Relaxed structures from a DFT study of interstitial O in amorphous InGaZnO4 of low density (5.53 g/cm³)

They can include metastable forms and reference structures, such as a clean host or a free molecule. Learned potentials proposed many of the starting structures, and made any amorphous part.

A periodic cell (Ga24In24O97Zn24), relaxed in r2SCAN:
169
Lattice="13.1141 0 0 0 13.1141 0 0 0 13.1141" pbc="T T T"
Ga 7.199 3.406 0.043
Zn 6.465 7.517 0.019
O 5.42 3.004 0.31
In 9.293 6.258 0.439
O 11.837 9.784 0.405
O 11.992 0.388 0.529
O 11.31 5.902 0.497
O 7.779 1.663 0.619
Zn 0.613 10.074 0.646
O 2.121 2.325 0.741
O 3.584 5.345 0.682
Zn 1.925 4.251 0.872
O 6.007 12.149 0.912
O 3.859 8.383 1.003
O 6.59 9.271 0.992
Ga 4.835 10.03 1.035
O 8.083 4.613 1.113
In 7.749 11.044 1.118
O 2.224 12.299 1.297
O 6.102 6.553 1.722
Ga 4.275 6.751 1.666
Ga 2.569 0.92 1.83
O 9.769 0.502 1.933
O 4.41 1.067 2.097
Zn 4.645 3.115 2.082
O 9.283 7.576 2.135
In 10.749 9.136 2.064
Zn 12.273 5.817 2.206
O 9.464 10.703 2.175
Ga 11.588 0.691 2.304
Ga 8.323 1.538 2.397
O 1.222 9.769 2.444
O 0.818 4.668 2.462
O 12.226 7.699 2.65
O 4.25 10.783 2.645
Ga 2.429 11.126 2.739
O 11.751 2.468 2.832
Ga 7.56 4.53 2.949
In 7.303 7.773 2.978
In 5.421 12.601 3.019
O 1.585 1.276 3.303
Zn 0.487 2.803 3.317
O 8.842 3.099 3.252
O 6.004 3.719 3.342
O 3.341 6.581 3.273
O 6.984 11.214 3.274
O 7.088 0.818 3.534
O 3.29 3.694 3.508
Ga 2.218 5.161 3.603
Ga 0.1 8.91 3.623
O 12.301 12.836 3.641
Ga 10.554 3.419 3.838
O 11.188 5.156 3.84
Zn 9.895 6.633 3.796
O 8.037 5.971 3.926
O 5.507 8.28 3.937
O 11.66 9.915 3.958
Zn 8.79 10.956 3.996
O 2.053 11.658 4.431
O 8.066 9.123 4.499
Ga 4.419 7.078 4.691
Ga 11.534 11.57 4.721
In 6.056 10.08 4.758
In 0.91 0.209 4.988
In 4.731 3.628 5.057
O 9.827 11.948 5.247
Ga 6.742 1.159 5.283
O 1.622 5.525 5.297
O 0.469 8.293 5.297
O 4.983 11.854 5.284
O 4.916 1.578 5.387
O 0.293 2.205 5.405
O 5.095 5.639 5.635
O 10.337 7.296 5.571
O 10.463 3.278 5.694
O 3.385 8.04 5.84
Zn 3.116 11.631 5.971
O 7.158 2.753 6.144
Ga 1.741 7.235 6.071
Zn 8.813 8.423 6.113
O 12.733 11.922 6.095
Zn 1.315 3.751 6.2
In 11.041 5.332 6.284
Zn 11.925 8.207 6.338
O 7.319 12.994 6.508
Zn 3.565 1.33 6.792
O 3.098 3.281 6.776
O 6.011 9.738 6.828
O 2.117 0.116 6.908
In 12 2.162 6.954
O 12.699 4.164 7.092
In 8.89 2.954 7.218
In 9.188 12.377 7.243
Zn 4.34 8.866 7.303
O 7.66 7.327 7.4
O 8.899 10.042 7.36
In 5.687 11.934 7.427
In 5.934 5.984 7.48
O 10.148 1.345 7.597
O 3.596 10.65 7.583
Zn 6.084 2.159 7.746
O 9.437 4.901 7.653
O 11.905 6.684 7.662
Ga 12.564 11.164 7.739
O 11.916 9.427 7.809
O 1.544 7.111 7.851
O 4.948 0.686 8.178
O 5.386 4.006 8.203
Zn 0.286 5.608 8.242
O 10.948 11.838 8.393
In 7.267 9.405 8.497
Ga 8.703 6.267 8.585
O 4.712 7.361 8.571
O 12.65 1.13 8.66
Zn 10.287 9.953 8.77
In 3.371 3.8 8.881
O 7.561 2.648 8.964
O 0.804 11.319 8.986
Ga 2.654 10.818 9.119
In 1.444 0.437 9.171
Zn 2.794 7.433 9.196
O 6.467 11.201 9.211
O 1.566 4.676 9.309
Zn 11.736 7.637 9.335
O 7.074 5.68 9.377
O 8.699 13.058 9.37
In 10.829 0.459 9.638
O 9.734 7.299 9.644
O 2.919 1.96 9.734
Ga 6.439 4.021 9.966
O 3.059 12.307 10.041
O 2.477 9.257 10.082
Zn 4.622 0.421 10.174
Zn 5.861 7.057 10.258
O 7.059 8.504 10.304
Ga 7.986 1.524 10.431
O 9.193 10.002 10.357
Zn 7.827 11.727 10.54
O 12.648 6.29 10.619
O 4.658 4.387 10.651
O 12.035 9.063 10.718
Zn 0.62 9.915 10.735
Ga 1.143 5.522 10.927
O 2.668 6.632 10.986
Ga 8.732 8.106 11.03
O 6.492 0.566 11.08
O 0.79 0.864 11.235
O 9.726 1.552 11.191
O 7.436 3.322 11.358
O 11.377 12.308 11.356
In 2.359 2.126 11.794
O 4.965 7.041 11.935
In 10.6 10.367 11.897
O 1.966 4.263 12.011
Ga 3.849 5.419 11.951
In 3.312 8.516 12.048
O 3.834 0.615 12.123
O 7.898 6.732 12.12
O 0.952 11.272 12.189
Ga 12.967 12.789 12.234
In 11.999 7.485 12.32
Zn 2.901 11.988 12.323
O 9.977 8.27 12.443
O 4.046 10.437 12.513
O 8.805 11.701 12.476
O 1.263 8.599 12.575
In 9.892 0.385 12.895
In 5.675 0.875 13.098
O 0.822 7.266 13.075

A periodic cell (Ga24In24O97Zn24), relaxed in HSE06:
169
Lattice="13.1141 0 0 0 13.1141 0 0 0 13.1141" pbc="T T T"
Zn 6.461 7.559 0.012
Ga 7.26 3.384 0.052
O 5.503 2.941 0.373
O 11.285 5.832 0.437
O 11.965 0.445 0.501
In 9.286 6.256 0.472
O 11.771 10.112 0.5
O 7.9 1.669 0.596
O 2.152 2.306 0.734
O 3.604 5.327 0.65
Zn 0.559 10.119 0.66
Zn 1.948 4.225 0.859
O 6.072 12.257 0.937
O 3.823 8.329 1.006
O 6.546 9.318 0.951
O 8.083 4.62 1.132
Ga 4.779 9.957 1.064
In 7.727 11.055 1.098
O 2.209 12.305 1.311
O 6.118 6.593 1.713
Ga 4.291 6.71 1.662
Ga 2.546 0.918 1.859
O 9.775 0.445 1.955
In 10.73 9.154 2.007
Zn 4.689 3.035 2.14
O 9.275 7.574 2.14
O 4.364 1.049 2.181
Zn 12.267 5.819 2.156
O 9.371 10.634 2.191
Ga 11.588 0.675 2.295
Ga 8.354 1.508 2.398
O 0.834 4.67 2.445
O 1.211 9.779 2.45
O 12.206 7.719 2.569
O 4.235 10.791 2.629
Ga 2.414 11.134 2.747
O 11.726 2.445 2.851
Ga 7.573 4.503 2.97
In 7.308 7.744 3.023
In 5.431 12.598 2.996
O 1.527 1.281 3.298
Zn 0.453 2.815 3.31
O 8.847 3.078 3.253
O 3.372 6.535 3.27
O 6.945 11.207 3.302
O 5.999 3.748 3.383
O 7.085 0.833 3.523
O 3.285 3.677 3.535
Ga 2.219 5.145 3.604
Ga 0.069 8.901 3.587
O 12.293 12.822 3.636
Ga 10.551 3.433 3.839
O 11.188 5.155 3.765
Zn 9.909 6.628 3.792
O 8.049 5.953 3.929
O 5.5 8.271 3.945
O 11.634 9.897 3.942
Zn 8.761 10.931 4.006
O 2.064 11.694 4.428
O 8.031 9.102 4.524
Ga 4.416 7.065 4.695
Ga 11.528 11.552 4.705
In 6.029 10.072 4.766
In 0.888 0.211 4.987
In 4.707 3.645 5.078
O 9.827 11.922 5.248
Ga 6.771 1.174 5.274
O 1.628 5.518 5.294
O 0.447 8.256 5.25
O 4.972 11.839 5.325
O 4.961 1.621 5.442
O 0.283 2.201 5.431
O 10.328 7.273 5.577
O 10.469 3.339 5.699
O 5.098 5.644 5.661
O 3.368 8.022 5.827
Zn 3.097 11.635 5.991
Ga 1.722 7.23 6.062
Zn 8.795 8.396 6.124
O 12.738 11.883 6.075
O 7.222 2.74 6.152
Zn 1.317 3.752 6.214
In 11.026 5.341 6.33
Zn 11.919 8.22 6.312
O 7.331 12.992 6.492
Zn 3.571 1.322 6.798
O 3.107 3.276 6.783
O 5.994 9.72 6.83
O 2.107 0.126 6.903
In 12.011 2.187 6.976
O 12.698 4.176 7.115
In 8.913 2.976 7.242
In 9.198 12.407 7.22
Zn 4.314 8.86 7.292
O 7.66 7.3 7.423
O 8.882 10.031 7.365
In 5.701 11.94 7.412
In 5.931 5.987 7.502
O 10.165 1.369 7.58
O 11.914 6.704 7.637
O 3.562 10.626 7.592
Zn 6.108 2.162 7.727
O 9.452 4.905 7.714
Ga 12.56 11.16 7.729
O 1.53 7.145 7.843
O 11.892 9.427 7.811
O 4.968 0.684 8.174
O 5.401 4.01 8.21
Zn 0.281 5.627 8.262
O 10.946 11.857 8.357
In 7.25 9.41 8.481
Ga 8.699 6.27 8.633
O 4.703 7.359 8.573
O 12.65 1.135 8.665
Zn 10.258 10.002 8.76
In 3.405 3.76 8.879
O 7.568 2.662 8.97
O 0.793 11.319 8.974
Ga 2.629 10.807 9.123
In 1.432 0.427 9.178
Zn 2.78 7.422 9.204
O 6.484 11.21 9.189
O 1.644 4.699 9.255
Zn 11.745 7.703 9.271
O 8.717 13.067 9.344
O 7.068 5.686 9.404
In 10.836 0.459 9.631
O 2.913 1.947 9.734
O 9.761 7.284 9.678
Ga 6.45 4.024 9.977
O 3.041 12.301 10.026
O 2.473 9.25 10.099
Zn 4.607 0.406 10.152
Zn 5.873 7.102 10.251
O 7.114 8.508 10.28
Ga 8.008 1.532 10.416
O 9.238 10.004 10.394
O 12.681 6.199 10.522
Zn 7.841 11.747 10.53
O 4.67 4.37 10.662
O 12.064 9.021 10.739
Zn 0.631 9.904 10.791
Ga 1.178 5.454 10.885
O 2.654 6.622 11.008
Ga 8.783 8.139 11.047
O 6.516 0.572 11.056
O 0.789 0.87 11.232
O 9.736 1.545 11.174
O 11.388 12.317 11.316
O 7.446 3.326 11.365
In 2.361 2.096 11.795
Ga 3.874 5.436 11.932
O 4.961 7.068 11.919
In 10.638 10.391 11.908
O 1.958 4.22 11.995
O 3.857 0.606 12.11
In 3.271 8.508 12.064
O 7.939 6.808 12.156
In 11.957 7.323 12.183
O 0.948 11.307 12.191
Ga 12.945 12.808 12.227
Zn 2.897 11.988 12.357
O 10.063 8.279 12.472
O 8.803 11.726 12.476
O 1.23 8.635 12.604
O 4.011 10.413 12.552
In 9.864 0.413 12.904
In 5.713 0.882 13.038
O 0.73 7.343 13.029

A periodic cell (Ga24In24O97Zn24, charge -1, net moment 1 μB), relaxed in HSE06:
169
Lattice="13.1141 0 0 0 13.1141 0 0 0 13.1141" pbc="T T T"
O 5.531 3.305 0.083
Ga 7.409 3.623 0.076
Zn 6.414 7.431 0.085
O 11.945 0.615 0.412
In 9.532 6.354 0.601
Zn 0.461 10.303 0.564
O 11.682 10.646 0.586
O 7.656 1.88 0.708
O 1.906 2.407 0.674
Zn 1.804 4.366 0.75
O 6.376 9.346 0.728
O 11.384 5.573 0.764
O 3.805 8.122 0.809
O 6.116 12.418 0.825
O 3.742 4.95 1.036
Ga 4.621 9.837 0.991
In 7.599 11.016 0.988
O 8.17 4.801 1.259
O 2.186 12.463 1.26
Ga 4.273 6.583 1.665
O 9.716 0.53 1.83
Ga 2.55 1.083 1.766
In 10.757 9.197 1.831
O 6.102 6.628 1.871
O 4.42 1.274 1.959
Zn 4.622 3.355 2.146
O 9.229 10.517 2.075
Ga 11.539 0.75 2.203
O 12.488 7.706 2.201
O 9.366 7.591 2.343
O 1.265 9.845 2.286
Ga 8.3 1.564 2.406
Zn 12.311 5.673 2.47
O 4.193 10.87 2.48
O 0.87 4.629 2.609
Ga 2.384 11.259 2.655
In 5.434 12.68 2.802
O 11.725 2.479 2.876
Ga 7.618 4.545 3.049
In 7.338 7.728 3.167
O 6.887 11.216 3.208
O 1.652 1.344 3.319
Zn 0.478 2.813 3.336
O 8.878 3.092 3.31
O 3.279 6.647 3.256
O 6.055 3.751 3.399
Ga 0.157 8.901 3.413
O 7.083 0.792 3.534
O 12.283 12.842 3.485
Ga 2.303 5.13 3.669
O 11.708 9.881 3.73
O 3.39 3.71 3.753
Ga 10.571 3.407 3.93
O 5.481 8.446 3.865
Zn 8.729 10.923 3.88
O 11.204 5.162 4.034
Zn 9.897 6.636 3.965
O 8.062 5.955 4.097
O 2.016 11.671 4.378
Ga 11.552 11.535 4.545
Ga 4.391 7.236 4.608
O 8.034 9.148 4.615
In 6.044 10.185 4.784
In 0.899 0.253 4.927
O 0.429 8.137 5.056
In 4.852 3.726 5.247
O 9.846 11.794 5.165
Ga 6.75 1.023 5.312
O 1.644 5.506 5.333
O 0.238 2.239 5.409
O 4.947 11.882 5.35
O 5.002 1.641 5.463
O 5.176 5.854 5.498
O 10.412 7.278 5.723
O 10.524 3.284 5.784
O 3.32 8.14 5.775
Zn 3.084 11.646 5.943
O 12.663 12.046 5.95
Ga 1.736 7.23 5.986
O 7.338 2.558 6.162
Zn 1.29 3.771 6.241
Zn 8.908 8.494 6.194
In 11.099 5.327 6.424
Zn 12.073 8.16 6.36
O 7.339 12.772 6.45
Zn 3.578 1.306 6.743
O 2.103 0.118 6.823
O 5.976 9.724 6.832
O 2.958 3.166 6.863
In 12.012 2.181 6.984
In 9.206 12.212 7.175
In 8.946 2.942 7.282
O 12.739 4.225 7.258
Zn 4.269 8.895 7.283
In 5.926 6.057 7.401
O 7.716 7.339 7.404
O 5.292 4.051 7.534
O 11.942 9.583 7.505
In 5.665 11.902 7.496
O 10.152 1.322 7.643
O 8.94 9.976 7.563
O 3.57 10.684 7.61
Ga 12.571 11.273 7.588
Zn 6.087 2.246 7.71
O 9.486 4.878 7.724
O 1.452 7.164 7.75
O 11.898 6.71 7.87
O 5.014 0.697 8.159
O 10.949 11.847 8.341
Zn 0.31 5.659 8.494
O 4.644 7.354 8.506
In 7.176 9.294 8.482
O 12.638 1.162 8.643
Ga 8.664 6.231 8.604
In 3.51 3.748 8.825
Zn 10.485 9.92 8.85
O 0.784 11.494 8.834
O 7.569 2.641 9.032
In 1.429 0.482 9.113
Zn 2.652 7.537 9.13
Ga 2.561 10.884 9.106
O 7.026 5.594 9.224
O 6.455 11.091 9.263
O 8.651 12.874 9.306
O 1.824 4.84 9.351
In 10.831 0.436 9.581
O 2.904 1.929 9.665
Zn 11.637 7.484 9.713
O 9.664 7.136 9.816
O 2.245 9.342 10.024
Zn 4.539 0.57 10.127
Ga 6.798 4.01 10.141
O 3.04 12.337 10.055
Ga 7.984 1.251 10.247
O 6.877 8.26 10.218
Zn 5.496 6.901 10.3
O 11.795 9.359 10.326
O 4.985 3.997 10.394
O 13.029 6.286 10.381
O 9.133 9.817 10.546
Zn 7.91 11.483 10.526
Zn 0.457 9.939 10.745
O 2.962 6.887 10.911
O 6.379 0.877 11.029
Ga 8.548 8.09 10.964
O 0.709 0.964 11.147
O 9.629 1.457 11.1
Ga 1.63 5.569 11.097
O 11.314 12.337 11.307
O 7.924 3.892 11.514
In 2.315 2.093 11.753
O 2.731 4.132 11.799
In 10.684 10.265 11.936
O 3.826 0.689 12.14
O 5.398 6.207 12.061
In 2.776 8.541 12.115
O 0.899 11.427 12.089
Ga 12.895 12.894 12.171
Ga 4.5 4.602 12.25
Zn 2.861 12.054 12.263
O 8.729 11.697 12.408
O 8.186 7.246 12.5
O 0.738 8.726 12.469
O 3.703 10.348 12.588
In 9.914 0.293 12.802
O 0.989 5.79 12.831
O 10.736 8.197 12.916
In 5.683 1.103 13.04
In 12.589 7.158 13.073

A periodic cell (Ga24In24O97Zn24, charge -2), relaxed in r2SCAN:
169
Lattice="13.1141 0 0 0 13.1141 0 0 0 13.1141" pbc="T T T"
O 5.571 3.257 0.087
Ga 7.444 3.579 0.065
Zn 6.41 7.382 0.112
O 11.931 0.628 0.41
In 9.565 6.328 0.55
Zn 0.44 10.263 0.561
O 11.673 10.663 0.57
O 7.721 1.819 0.68
O 1.883 2.414 0.688
O 11.441 5.555 0.651
Zn 1.831 4.373 0.786
O 3.836 8.085 0.822
O 6.393 9.287 0.803
O 6.062 12.373 0.852
Ga 4.632 9.809 1.032
In 7.594 11.002 1.012
O 3.786 4.888 1.06
O 8.2 4.771 1.237
O 2.194 12.462 1.267
Ga 4.278 6.537 1.683
Ga 2.551 1.087 1.77
In 10.794 9.149 1.792
O 9.719 0.474 1.879
O 6.112 6.551 1.893
O 4.421 1.278 1.971
O 9.242 10.459 2.067
Ga 11.549 0.736 2.209
Zn 4.617 3.335 2.178
O 9.366 7.559 2.29
O 12.433 7.727 2.25
O 1.25 9.835 2.282
Ga 8.31 1.543 2.42
Zn 12.349 5.742 2.373
O 4.18 10.831 2.523
O 0.869 4.639 2.629
Ga 2.369 11.245 2.659
O 11.733 2.471 2.856
In 5.401 12.659 2.866
Ga 7.611 4.555 3.027
In 7.358 7.738 3.128
O 6.92 11.216 3.201
O 1.663 1.363 3.324
Zn 0.476 2.833 3.349
O 8.874 3.087 3.3
O 3.274 6.64 3.268
O 6.063 3.731 3.405
Ga 0.132 8.905 3.433
O 7.066 0.798 3.536
O 12.319 12.83 3.478
Ga 2.286 5.133 3.716
O 11.694 9.906 3.747
O 3.384 3.714 3.784
O 5.487 8.446 3.829
Ga 10.579 3.431 3.89
Zn 9.926 6.627 3.911
Zn 8.769 10.904 3.867
O 11.239 5.167 3.956
O 8.079 5.953 4.084
O 1.997 11.659 4.388
Ga 4.404 7.243 4.604
O 8.046 9.147 4.612
Ga 11.553 11.549 4.56
In 6.067 10.176 4.777
In 0.901 0.269 4.928
O 0.441 8.169 5.079
O 9.835 11.832 5.149
Ga 6.712 1.028 5.313
In 4.869 3.731 5.268
O 4.947 11.905 5.266
O 4.952 1.622 5.434
O 0.241 2.26 5.39
O 1.655 5.529 5.391
O 5.199 5.866 5.498
O 10.5 3.299 5.749
O 10.402 7.287 5.655
O 3.343 8.169 5.768
Zn 3.1 11.659 5.924
Ga 1.746 7.274 6.009
O 12.628 12.125 5.977
O 7.27 2.586 6.152
Zn 8.943 8.495 6.183
Zn 1.266 3.786 6.284
In 11.102 5.351 6.423
Zn 12.073 8.126 6.377
O 7.314 12.785 6.454
Zn 3.559 1.319 6.749
O 2.102 0.112 6.834
O 5.97 9.753 6.835
O 2.937 3.169 6.888
In 11.987 2.175 6.953
In 8.922 2.948 7.24
In 9.203 12.23 7.171
O 12.711 4.194 7.272
Zn 4.267 8.906 7.297
In 5.942 6.069 7.414
O 7.733 7.362 7.41
O 11.893 9.624 7.426
O 5.282 4.059 7.542
O 8.928 9.989 7.543
In 5.655 11.906 7.511
O 10.117 1.303 7.611
O 3.582 10.714 7.598
Ga 12.559 11.291 7.592
Zn 6.065 2.256 7.745
O 9.472 4.877 7.715
O 11.869 6.734 7.845
O 1.434 7.289 7.772
O 4.996 0.708 8.166
O 10.937 11.845 8.364
Zn 0.327 5.708 8.469
O 4.654 7.375 8.506
In 7.177 9.289 8.497
O 12.62 1.154 8.625
Ga 8.683 6.24 8.609
Zn 10.477 9.901 8.821
O 0.779 11.482 8.842
In 3.494 3.777 8.857
O 7.567 2.639 9.024
In 1.419 0.482 9.108
Zn 2.661 7.541 9.14
Ga 2.568 10.886 9.108
O 7.039 5.602 9.23
O 6.431 11.086 9.288
O 8.628 12.871 9.306
O 1.859 4.942 9.364
In 10.82 0.439 9.588
O 2.892 1.932 9.674
Zn 11.67 7.477 9.653
O 9.672 7.137 9.834
O 2.267 9.35 10.039
Zn 4.525 0.58 10.143
Ga 6.817 4.023 10.146
O 3.043 12.341 10.061
Ga 7.969 1.251 10.249
O 6.843 8.254 10.245
Zn 5.419 6.928 10.347
O 11.799 9.371 10.277
O 5.008 3.946 10.408
O 9.106 9.818 10.517
Zn 7.886 11.488 10.537
O 13.014 6.414 10.621
Zn 0.46 9.939 10.732
O 3.071 6.904 10.908
O 6.365 0.853 11.033
Ga 8.534 8.086 10.97
O 0.675 0.962 11.143
O 9.615 1.462 11.104
Ga 1.67 5.611 11.129
O 11.295 12.331 11.315
O 7.965 3.868 11.503
In 2.29 2.091 11.761
O 2.755 4.121 11.793
In 10.679 10.251 11.909
O 5.45 6.139 12.075
O 0.905 11.427 12.098
O 3.807 0.679 12.156
In 2.765 8.53 12.151
Ga 12.88 12.878 12.182
Ga 4.524 4.551 12.264
Zn 2.856 12.044 12.296
O 0.722 8.745 12.437
O 8.693 11.693 12.406
O 8.168 7.23 12.501
O 3.708 10.343 12.634
In 12.574 7.042 12.692
In 9.879 0.294 12.824
O 10.734 8.184 12.842
O 1.188 5.893 12.932
In 5.677 1.069 13.062

A periodic cell (Ga24In24O97Zn24, charge -2), relaxed in HSE06:
169
Lattice="13.1141 0 0 0 13.1141 0 0 0 13.1141" pbc="T T T"
O 5.561 3.27 0.07
Ga 7.433 3.592 0.061
Zn 6.421 7.41 0.101
O 11.928 0.613 0.404
In 9.556 6.346 0.564
Zn 0.431 10.252 0.572
O 11.662 10.646 0.566
O 7.684 1.849 0.698
O 1.901 2.402 0.694
O 11.42 5.569 0.655
O 6.372 9.335 0.722
Zn 1.843 4.364 0.79
O 3.823 8.098 0.827
O 6.109 12.403 0.837
Ga 4.622 9.82 1.008
In 7.601 10.999 0.991
O 3.795 4.906 1.065
O 8.194 4.782 1.23
O 2.189 12.464 1.276
Ga 4.287 6.555 1.681
O 9.713 0.493 1.844
Ga 2.553 1.08 1.783
In 10.787 9.148 1.795
O 6.117 6.607 1.885
O 4.424 1.269 1.972
O 9.231 10.451 2.055
Ga 11.537 0.743 2.198
Zn 4.629 3.336 2.172
O 9.354 7.565 2.3
O 12.409 7.731 2.281
O 1.242 9.839 2.302
Ga 8.304 1.544 2.411
Zn 12.36 5.737 2.366
O 4.185 10.855 2.493
O 0.888 4.634 2.639
Ga 2.37 11.245 2.66
In 5.429 12.661 2.817
O 11.727 2.469 2.857
Ga 7.644 4.54 3.021
In 7.361 7.71 3.174
O 6.907 11.21 3.202
O 1.668 1.367 3.335
Zn 0.467 2.825 3.347
O 8.889 3.079 3.289
O 3.296 6.633 3.271
O 6.085 3.741 3.389
Ga 0.119 8.91 3.447
O 7.071 0.792 3.539
O 12.299 12.848 3.476
Ga 2.308 5.128 3.714
O 11.69 9.921 3.741
O 3.419 3.724 3.8
Ga 10.585 3.432 3.898
O 11.24 5.162 3.942
Zn 9.945 6.626 3.912
O 5.499 8.447 3.855
Zn 8.764 10.891 3.858
O 8.096 5.936 4.08
O 2.014 11.677 4.382
Ga 4.409 7.241 4.61
O 8.042 9.143 4.617
Ga 11.548 11.562 4.552
In 6.067 10.181 4.782
In 0.904 0.269 4.929
O 0.442 8.173 5.09
O 9.831 11.823 5.149
In 4.925 3.742 5.243
Ga 6.723 1.02 5.315
O 4.962 11.891 5.319
O 0.228 2.249 5.402
O 1.662 5.524 5.379
O 4.98 1.65 5.466
O 5.227 5.873 5.492
O 10.404 7.273 5.668
O 10.503 3.315 5.755
O 3.343 8.143 5.778
Zn 3.099 11.668 5.935
Ga 1.742 7.262 6.009
O 12.636 12.116 5.959
O 7.299 2.574 6.149
Zn 8.934 8.48 6.188
Zn 1.259 3.787 6.276
In 11.087 5.351 6.449
Zn 12.075 8.128 6.396
O 7.327 12.787 6.463
O 2.107 0.119 6.817
Zn 3.557 1.338 6.757
O 5.974 9.74 6.833
O 2.893 3.156 6.948
In 11.993 2.189 6.97
In 8.929 2.948 7.244
In 9.202 12.216 7.166
O 12.699 4.198 7.269
Zn 4.268 8.906 7.294
In 5.919 6.064 7.419
O 7.715 7.347 7.409
O 11.909 9.633 7.438
O 5.264 4.06 7.519
In 5.66 11.905 7.504
O 10.134 1.331 7.623
O 8.934 9.98 7.551
O 3.576 10.703 7.611
Ga 12.563 11.302 7.58
Zn 6.061 2.259 7.722
O 9.459 4.873 7.725
O 11.869 6.729 7.847
O 1.447 7.249 7.771
O 5.003 0.698 8.162
O 10.937 11.861 8.341
Zn 0.324 5.691 8.479
O 4.647 7.367 8.511
In 7.18 9.291 8.482
O 12.623 1.164 8.638
Ga 8.661 6.235 8.608
Zn 10.491 9.917 8.824
O 0.783 11.509 8.818
In 3.473 3.769 8.872
O 7.559 2.638 9.017
In 1.416 0.49 9.122
Ga 2.552 10.889 9.105
O 7.021 5.595 9.225
Zn 2.651 7.537 9.156
O 6.451 11.086 9.264
O 8.64 12.879 9.3
O 1.842 4.916 9.394
In 10.819 0.442 9.578
O 2.892 1.925 9.691
Zn 11.654 7.458 9.659
O 9.658 7.133 9.82
O 2.249 9.353 10.035
Zn 4.522 0.573 10.134
Ga 6.803 4.011 10.136
O 3.03 12.337 10.062
Ga 7.975 1.255 10.242
O 6.867 8.258 10.22
Zn 5.459 6.921 10.331
O 11.796 9.363 10.286
O 4.995 3.973 10.393
O 9.121 9.818 10.536
Zn 7.904 11.486 10.524
O 12.986 6.399 10.633
Zn 0.459 9.913 10.754
O 3.019 6.904 10.93
O 6.373 0.864 11.027
Ga 8.544 8.089 10.963
O 9.62 1.452 11.099
Ga 1.648 5.595 11.144
O 0.696 0.959 11.159
O 11.3 12.332 11.3
O 7.942 3.857 11.495
In 2.306 2.085 11.775
O 2.757 4.112 11.81
In 10.69 10.241 11.91
O 5.428 6.168 12.073
O 0.889 11.418 12.105
O 3.818 0.675 12.157
In 2.751 8.522 12.161
Ga 12.88 12.876 12.172
Ga 4.519 4.57 12.26
Zn 2.845 12.041 12.282
O 8.704 11.7 12.404
O 8.18 7.23 12.49
O 0.717 8.724 12.458
O 3.682 10.334 12.62
In 12.557 7.025 12.682
In 9.899 0.278 12.803
O 1.143 5.854 12.933
O 10.737 8.182 12.852
In 5.684 1.082 13.042
